Relaxed structures: P-4m2 InGaP2(100) [zincblende (110)] on R-3m KNdS2(10-14)

3 cells of InGaP2(100) on 2 of KNdS2(10-14), with [010] along [1-210]; the film is strained by +4.7% and +2.0% in the plane and −1.5% along its normal. The learned potential PET-MAD placed the film on the substrate, for up to three pairs of terminations. DFT then relaxed up to 6 Å on each side of the interface, with the rest of the substrate held and the rest of the film rigid, and the same atoms of each slab alone.

The interface (18 Ga, 18 In, 12 K, 12 Nd, 36 P and 24 S atoms), relaxed in r2SCAN+rVV10:
120
Lattice="4.1721 0 0 0 17.4747 0 0 0 53.76" pbc="T T F"
S 0.002 1.05 6.909
S 0.002 9.787 6.909
K 2.09 7.376 6.967
K 2.09 16.113 6.967
Nd 2.086 2.894 7.167
S 0.001 4.919 7.207
Nd 2.086 11.632 7.167
S 0.001 13.656 7.207
S 2.085 3.065 9.977
S 2.085 11.803 9.977
K 4.171 0.676 10.091
Nd 4.17 5.086 10.077
K 4.171 9.413 10.091
Nd 4.17 13.823 10.077
S 2.082 7.044 10.236
S 2.082 15.781 10.236
S 0 5.183 13.011
S 0 13.92 13.011
K 2.086 2.761 13.168
Nd 2.086 7.129 13.168
K 2.086 11.498 13.168
Nd 2.086 15.867 13.168
S 0 0.339 13.325
S 0 9.076 13.325
S 2.086 7.175 16.026
S 2.086 15.912 16.026
Nd 0 0.384 16.183
K 0 4.753 16.183
Nd 0 9.122 16.183
K 0 13.49 16.183
S 2.086 2.331 16.34
S 2.086 11.068 16.34
S 4.171 9.186 19.012
S 4.171 0.485 19.089
K 2.085 6.837 19.206
Nd 2.085 11.118 19.156
K 2.085 15.465 19.24
Nd 2.085 2.438 19.278
S 4.171 13.105 19.331
S 4.17 4.36 19.464
S 2.083 11.09 21.899
K 0.004 17.292 22.148
Nd 4.17 12.938 22.177
S 2.083 2.632 22.346
Nd 4.169 4.648 22.339
S 2.082 6.614 22.309
K 4.169 8.945 22.409
S 2.084 14.822 22.697
P 4.168 12.111 24.963
P 4.164 0.326 25.064
In 2.078 1.72 25.141
P 4.166 5.773 25.113
In 2.08 7.152 25.08
In 2.082 13.616 25.078
P 2.08 9.252 26.669
Ga 4.166 10.623 26.807
P 2.079 3.451 27.007
P 2.079 15.242 26.989
Ga 4.165 16.522 27.011
Ga 4.165 4.687 27.157
In 2.079 7.738 28.826
In 2.079 1.81 28.946
P 4.165 11.916 28.864
In 2.079 13.488 28.873
P 4.165 0.334 28.994
P 4.165 6.197 28.968
P 2.079 3.465 30.873
Ga 4.163 4.761 30.873
P 2.079 9.29 30.873
Ga 4.163 10.586 30.873
P 2.079 15.115 30.873
Ga 4.163 16.411 30.873
P 4.166 0.306 32.835
In 2.078 1.838 32.835
P 4.166 6.131 32.835
In 2.078 7.662 32.835
P 4.166 11.956 32.835
In 2.078 13.487 32.835
P 2.079 3.465 34.797
Ga 4.163 4.761 34.797
P 2.079 9.29 34.797
Ga 4.163 10.586 34.797
P 2.079 15.115 34.797
Ga 4.163 16.411 34.797
P 4.166 0.306 36.76
In 2.078 1.838 36.759
P 4.166 6.131 36.76
In 2.078 7.662 36.759
P 4.166 11.956 36.76
In 2.078 13.487 36.759
P 2.079 3.465 38.721
Ga 4.163 4.761 38.722
P 2.079 9.29 38.721
Ga 4.163 10.586 38.722
P 2.079 15.115 38.721
Ga 4.163 16.411 38.722
P 4.166 0.306 40.684
In 2.078 1.838 40.684
P 4.166 6.131 40.684
In 2.078 7.662 40.684
P 4.166 11.956 40.684
In 2.078 13.487 40.684
Ga 4.168 4.74 42.616
Ga 4.168 10.565 42.616
Ga 4.168 16.39 42.616
P 2.084 3.43 42.676
P 2.084 9.255 42.676
P 2.084 15.08 42.676
P 0.001 0.327 44.566
P 0.001 6.152 44.566
P 0.001 11.977 44.566
In 2.089 1.835 44.713
In 2.089 7.66 44.713
In 2.089 13.485 44.713
Ga 4.169 4.391 46.122
Ga 4.169 10.216 46.122
Ga 4.169 16.041 46.122
P 2.086 3.365 46.784
P 2.086 9.19 46.784
P 2.086 15.014 46.784

The strained slab of P-4m2 InGaP2(100) [zincblende (110)] alone (18 Ga, 18 In and 36 P atoms), relaxed in r2SCAN+rVV10:
72
Lattice="4.1721 0 0 0 17.4747 0 0 0 35.84" pbc="T T F"
P 4.156 0.162 6.964
P 4.156 5.987 6.964
P 4.156 11.811 6.964
In 2.07 1.46 7.502
In 2.07 7.285 7.502
In 2.07 13.11 7.502
P 2.073 3.482 9.005
Ga 4.159 4.783 9.001
P 2.073 9.306 9.005
Ga 4.159 10.607 9.001
P 2.073 15.131 9.005
Ga 4.159 16.432 9.001
P 4.159 0.308 11.008
In 2.073 1.849 11.016
P 4.159 6.133 11.008
In 2.073 7.674 11.016
P 4.159 11.957 11.008
In 2.073 13.499 11.016
P 2.073 3.482 12.969
Ga 4.157 4.778 12.969
P 2.073 9.307 12.969
Ga 4.157 10.603 12.969
P 2.073 15.132 12.969
Ga 4.157 16.428 12.969
P 4.16 0.323 14.932
In 2.072 1.855 14.931
P 4.16 6.147 14.932
In 2.072 7.679 14.931
P 4.16 11.972 14.932
In 2.072 13.504 14.931
P 2.073 3.482 16.894
Ga 4.157 4.778 16.894
P 2.073 9.307 16.894
Ga 4.157 10.603 16.894
P 2.073 15.132 16.894
Ga 4.157 16.428 16.894
P 4.16 0.323 18.856
In 2.072 1.855 18.856
P 4.16 6.147 18.856
In 2.072 7.679 18.856
P 4.16 11.972 18.856
In 2.072 13.504 18.856
P 2.073 3.482 20.818
Ga 4.157 4.778 20.818
P 2.073 9.307 20.818
Ga 4.157 10.603 20.818
P 2.073 15.132 20.818
Ga 4.157 16.428 20.818
P 4.16 0.323 22.78
In 2.072 1.855 22.78
P 4.16 6.147 22.78
In 2.072 7.679 22.78
P 4.16 11.972 22.78
In 2.072 13.504 22.78
Ga 4.163 4.757 24.713
Ga 4.163 10.582 24.713
Ga 4.163 16.407 24.713
P 2.079 3.447 24.772
P 2.079 9.272 24.772
P 2.079 15.097 24.772
P 4.168 0.344 26.663
P 4.168 6.169 26.663
P 4.168 11.994 26.663
In 2.083 1.852 26.81
In 2.083 7.677 26.81
In 2.083 13.502 26.81
Ga 4.163 4.408 28.218
Ga 4.163 10.233 28.218
Ga 4.163 16.058 28.218
P 2.08 3.382 28.881
P 2.08 9.207 28.881
P 2.08 15.031 28.881

The interface (18 Ga, 18 In, 12 K, 12 Nd, 36 P and 24 S atoms), relaxed in r2SCAN+rVV10:
120
Lattice="4.1721 0 0 0 17.4747 0 0 0 53.76" pbc="T T F"
S 0.002 1.05 6.851
K 2.09 7.376 6.909
S 0.002 9.787 6.851
K 2.09 16.113 6.909
Nd 2.086 2.894 7.109
S 0.001 4.919 7.149
Nd 2.086 11.632 7.109
S 0.001 13.656 7.149
S 2.085 3.065 9.92
S 2.085 11.803 9.92
K 4.171 0.676 10.034
Nd 4.17 5.086 10.019
K 4.171 9.413 10.034
Nd 4.17 13.823 10.019
S 2.082 7.044 10.178
S 2.082 15.781 10.178
S 0 5.183 12.954
S 0 13.92 12.954
K 2.086 2.761 13.111
Nd 2.086 7.129 13.111
K 2.086 11.498 13.111
Nd 2.086 15.867 13.111
S 0 0.339 13.268
S 0 9.076 13.268
S 2.086 7.175 15.968
S 2.086 15.912 15.968
Nd 0 0.384 16.125
K 0 4.753 16.125
Nd 0 9.122 16.125
K 0 13.49 16.125
S 2.086 2.331 16.282
S 2.086 11.068 16.282
S 4.17 9.196 18.949
S 4.172 0.465 19.023
Nd 2.083 11.104 19.132
K 2.085 15.463 19.106
Nd 2.086 2.451 19.189
K 2.084 6.886 19.292
S 4.171 4.401 19.39
S 4.169 13.121 19.422
S 2.079 10.923 21.864
S 2.086 2.519 22.072
K 0.024 17.405 22.12
Nd 4.17 4.446 22.263
Nd 4.165 12.761 22.278
S 2.081 6.503 22.567
K 4.166 8.871 22.828
S 2.078 14.442 23.274
P 4.162 11.659 24.979
P 4.163 5.299 25.094
Ga 2.077 6.479 25.065
P 4.152 17.412 25.122
Ga 2.075 12.944 25.176
Ga 2.066 0.943 25.714
P 2.074 8.316 26.811
In 4.16 9.912 26.867
P 2.072 14.267 27.14
In 4.157 15.734 27.059
In 4.157 4.046 27.238
P 2.071 2.601 27.314
Ga 2.072 7.076 28.956
P 4.158 11.465 28.961
Ga 2.071 12.8 29.038
P 4.157 5.78 29.071
P 4.158 17.333 29.064
Ga 2.072 1.113 29.154
P 2.072 2.552 31.009
In 4.156 4.084 31.008
P 2.072 8.377 31.009
In 4.156 9.909 31.008
P 2.072 14.202 31.009
In 4.156 15.734 31.008
Ga 2.069 1.183 32.971
P 4.157 5.712 32.971
Ga 2.069 7.008 32.971
P 4.157 11.537 32.971
Ga 2.069 12.833 32.971
P 4.157 17.361 32.971
P 2.072 2.552 34.933
In 4.156 4.084 34.933
P 2.072 8.377 34.933
In 4.156 9.909 34.933
P 2.072 14.202 34.933
In 4.156 15.734 34.933
Ga 2.069 1.183 36.895
P 4.157 5.712 36.895
Ga 2.069 7.008 36.895
P 4.157 11.537 36.895
Ga 2.069 12.833 36.895
P 4.157 17.361 36.895
P 2.072 2.552 38.857
In 4.156 4.084 38.857
P 2.072 8.377 38.857
In 4.156 9.909 38.857
P 2.072 14.202 38.857
In 4.156 15.734 38.857
Ga 2.069 1.183 40.819
P 4.157 5.712 40.819
Ga 2.069 7.008 40.819
P 4.157 11.537 40.819
Ga 2.069 12.833 40.819
P 4.157 17.361 40.819
P 2.075 2.527 42.785
In 4.161 4.074 42.759
P 2.075 8.352 42.785
In 4.161 9.899 42.759
P 2.075 14.177 42.785
In 4.161 15.723 42.759
Ga 2.079 1.166 44.783
P 4.165 5.695 44.78
Ga 2.079 6.991 44.783
P 4.165 11.52 44.78
Ga 2.079 12.816 44.783
P 4.165 17.345 44.78
In 4.16 3.678 46.289
In 4.16 9.503 46.289
In 4.16 15.328 46.289
P 2.076 2.38 46.831
P 2.076 8.205 46.831
P 2.076 14.03 46.831

The strained slab of P-4m2 InGaP2(100) [zincblende (110)] alone (18 Ga, 18 In and 36 P atoms), relaxed in r2SCAN+rVV10:
72
Lattice="4.1721 0 0 0 17.4747 0 0 0 35.84" pbc="T T F"
P 4.149 5.64 6.949
P 4.151 11.465 6.949
P 4.152 17.29 6.948
Ga 2.065 0.824 7.631
Ga 2.063 6.649 7.632
Ga 2.064 12.474 7.632
In 4.151 4.115 9.02
In 4.151 9.94 9.02
In 4.152 15.765 9.02
P 2.066 2.604 9.172
P 2.065 8.43 9.172
P 2.066 14.255 9.172
Ga 2.067 1.19 11.123
P 4.152 5.706 11.065
Ga 2.066 7.014 11.123
P 4.152 11.531 11.065
Ga 2.066 12.84 11.123
P 4.153 17.356 11.065
P 2.066 2.574 13.059
In 4.15 4.106 13.059
P 2.066 8.399 13.059
In 4.15 9.931 13.059
P 2.066 14.224 13.059
In 4.15 15.755 13.059
Ga 2.063 1.205 15.021
P 4.151 5.733 15.021
Ga 2.063 7.03 15.021
P 4.151 11.558 15.021
Ga 2.063 12.854 15.021
P 4.151 17.383 15.021
P 2.066 2.574 16.983
In 4.15 4.106 16.983
P 2.066 8.399 16.983
In 4.15 9.931 16.983
P 2.066 14.224 16.983
In 4.15 15.755 16.983
Ga 2.063 1.205 18.945
P 4.151 5.733 18.945
Ga 2.063 7.03 18.945
P 4.151 11.558 18.945
Ga 2.063 12.854 18.945
P 4.151 17.383 18.945
P 2.066 2.574 20.908
In 4.15 4.106 20.908
P 2.066 8.399 20.908
In 4.15 9.931 20.908
P 2.066 14.224 20.908
In 4.15 15.755 20.908
Ga 2.063 1.205 22.87
P 4.151 5.733 22.87
Ga 2.063 7.03 22.87
P 4.151 11.558 22.87
Ga 2.063 12.854 22.87
P 4.151 17.383 22.87
P 2.07 2.549 24.835
In 4.155 4.095 24.809
P 2.07 8.374 24.835
In 4.155 9.92 24.809
P 2.07 14.199 24.835
In 4.155 15.745 24.809
Ga 2.073 1.188 26.834
P 4.159 5.717 26.831
Ga 2.073 7.012 26.834
P 4.159 11.542 26.831
Ga 2.073 12.837 26.834
P 4.159 17.367 26.831
In 4.154 3.699 28.34
In 4.154 9.524 28.34
In 4.154 15.349 28.34
P 2.07 2.402 28.881
P 2.07 8.227 28.881
P 2.07 14.052 28.881
